Relaxed crystal structures

Ca3EuCl4F4 (P4mm), relaxed in r2SCAN:
{"group": "P4mm", "cell": {"a": 3.93, "c": 13.743}, "sites": [["Ca", "1a", 0, 0, 0], ["Ca", "1a", 0, 0, 0.4884], ["Ca", "1b", 0.5, 0.5, 0.1898], ["Eu", "1b", 0.5, 0.5, 0.6924], ["Cl", "1a", 0, 0, 0.2664], ["Cl", "1a", 0, 0, 0.771], ["Cl", "1b", 0.5, 0.5, 0.4081], ["Cl", "1b", 0.5, 0.5, 0.9193], ["F", "2c", 0.5, 0, 0.0935], ["F", "2c", 0.5, 0, 0.5827]]}

EuF2 (Fm-3m), relaxed in HSE06:
{"group": "Fm-3m", "cell": {"a": 5.858}, "sites": [["Eu", "4a", 0, 0, 0], ["F", "8c", 0.25, 0.25, 0.25]]}

Eu3ClF6 (P63/m), relaxed in r2SCAN:
{"group": "P6_3/m", "cell": {"a": 9.82, "c": 3.928}, "sites": [["Eu", "6h", 0.396, 0.2866, 0.25], ["Cl", "2c", "1/3", "2/3", 0.25], ["F", "6h", 0.4413, 0.0568, 0.25], ["F", "6h", 0.1549, 0.284, 0.25]]}

Eu3F7 (P63/m), relaxed in r2SCAN:
{"group": "P6_3/m", "cell": {"a": 9.86, "c": 4.012}, "sites": [["Eu", "6h", 0.4031, 0.2865, 0.25], ["F", "2d", "2/3", "1/3", 0.25], ["F", "6h", 0.4333, 0.0383, 0.25], ["F", "6h", 0.1713, 0.304, 0.25]]}

Eu6ClF13 (P3), relaxed in r2SCAN:
{"group": "P3", "cell": {"a": 9.778, "c": 3.954}, "sites": [["Eu", "3d", 0.4067, 0.2912, 0.25], ["Eu", "3d", 0.6061, 0.72, 0.7412], ["Cl", "1b", "1/3", "2/3", 0.2418], ["F", "1c", "2/3", "1/3", 0.4495], ["F", "3d", 0.4348, 0.0509, 0.2324], ["F", "3d", 0.5564, 0.9486, 0.7422], ["F", "3d", 0.1595, 0.2819, 0.243], ["F", "3d", 0.8369, 0.7001, 0.745]]}

Eu6Cl3F11 (Pm), relaxed in r2SCAN:
{"group": "Pm", "cell": {"a": 10.011, "b": 3.947, "c": 10.04, "beta": 118.46}, "sites": [["Eu", "1a", 0, 0, 0], ["Eu", "1a", 0.1961, 0, 0.6397], ["Eu", "1a", 0.4786, 0, 0.1122], ["Eu", "1b", 0.3082, 0.5, 0.3637], ["Eu", "1b", 0.6089, 0.5, 0.849], ["Eu", "1b", 0.7737, 0.5, 0.4736], ["Cl", "1a", 0.5675, 0, 0.5724], ["Cl", "1a", 0.9411, 0, 0.6923], ["Cl", "1b", 0.235, 0.5, 0.918], ["F", "1a", 0.1981, 0, 0.4086], ["F", "1a", 0.2816, 0, 0.193], ["F", "1a", 0.4511, 0, 0.8518], ["F", "1a", 0.727, 0, 0.3318], ["F", "1a", 0.7518, 0, 0.9745], ["F", "1b", 0.0349, 0.5, 0.5191], ["F", "1b", 0.0653, 0.5, 0.1541], ["F", "1b", 0.3451, 0.5, 0.6304], ["F", "1b", 0.5052, 0.5, 0.2873], ["F", "1b", 0.597, 0.5, 0.0778], ["F", "1b", 0.8526, 0.5, 0.8655]]}

Eu6ClF13 (P21/m), relaxed in r2SCAN:
{"group": "P2_1/m", "cell": {"a": 5.736, "b": 17.767, "c": 5.867, "beta": 90.96}, "sites": [["Eu", "2e", 0.2021, 0.25, 0.0512], ["Eu", "2e", 0.7343, 0.25, 0.4899], ["Eu", "4f", 0.2345, 0.584, 0.9999], ["Eu", "4f", 0.7337, 0.5816, 0.4942], ["Cl", "2e", 0.2575, 0.25, 0.5815], ["F", "2e", 0.8089, 0.25, 0.898], ["F", "4f", 0.0256, 0.6607, 0.7166], ["F", "4f", 0.5061, 0.6652, 0.7892], ["F", "4f", 0.0182, 0.0057, 0.2577], ["F", "4f", 0.5174, 0.0075, 0.2455], ["F", "4f", 0.148, 0.1245, 0.8768], ["F", "4f", 0.6456, 0.1272, 0.638]]}

Eu6ClF13 (P21/c), relaxed in r2SCAN:
{"group": "P2_1/c", "cell": {"a": 36.562, "b": 5.762, "c": 5.674, "beta": 89.92}, "sites": [["Eu", "4e", 0.0408, -0.0016, 0.7691], ["Eu", "4e", 0.119, 0.0122, 0.2114], ["Eu", "4e", 0.2021, 0.0017, 0.7614], ["Eu", "4e", 0.2846, 0.9954, 0.2209], ["Eu", "4e", 0.3619, 1.0043, 0.773], ["Eu", "4e", 0.4423, 0.9975, 0.2487], ["Cl", "4e", 0.4731, 0.9924, 0.7499], ["F", "4e", 0.1124, 0.6086, 0.3084], ["F", "4e", 0.3495, 0.4001, 0.6862], ["F", "4e", 0.0804, 0.2892, -0.0081], ["F", "4e", 0.161, 0.2902, -0.0181], ["F", "4e", 0.3234, 0.7116, 0.0004], ["F", "4e", 0.4033, 0.7468, 0.0071], ["F", "4e", 0.004, 0.2573, 0.0174], ["F", "4e", 0.2366, 0.2301, 0.0362], ["F", "4e", 0.2443, 0.7287, -0.0178], ["F", "4e", 0.0573, 0.8839, 0.1663], ["F", "4e", 0.1752, 0.8347, 0.1071], ["F", "4e", 0.2976, 0.1093, 0.817], ["F", "4e", 0.408, 0.2557, 0.9958]]}
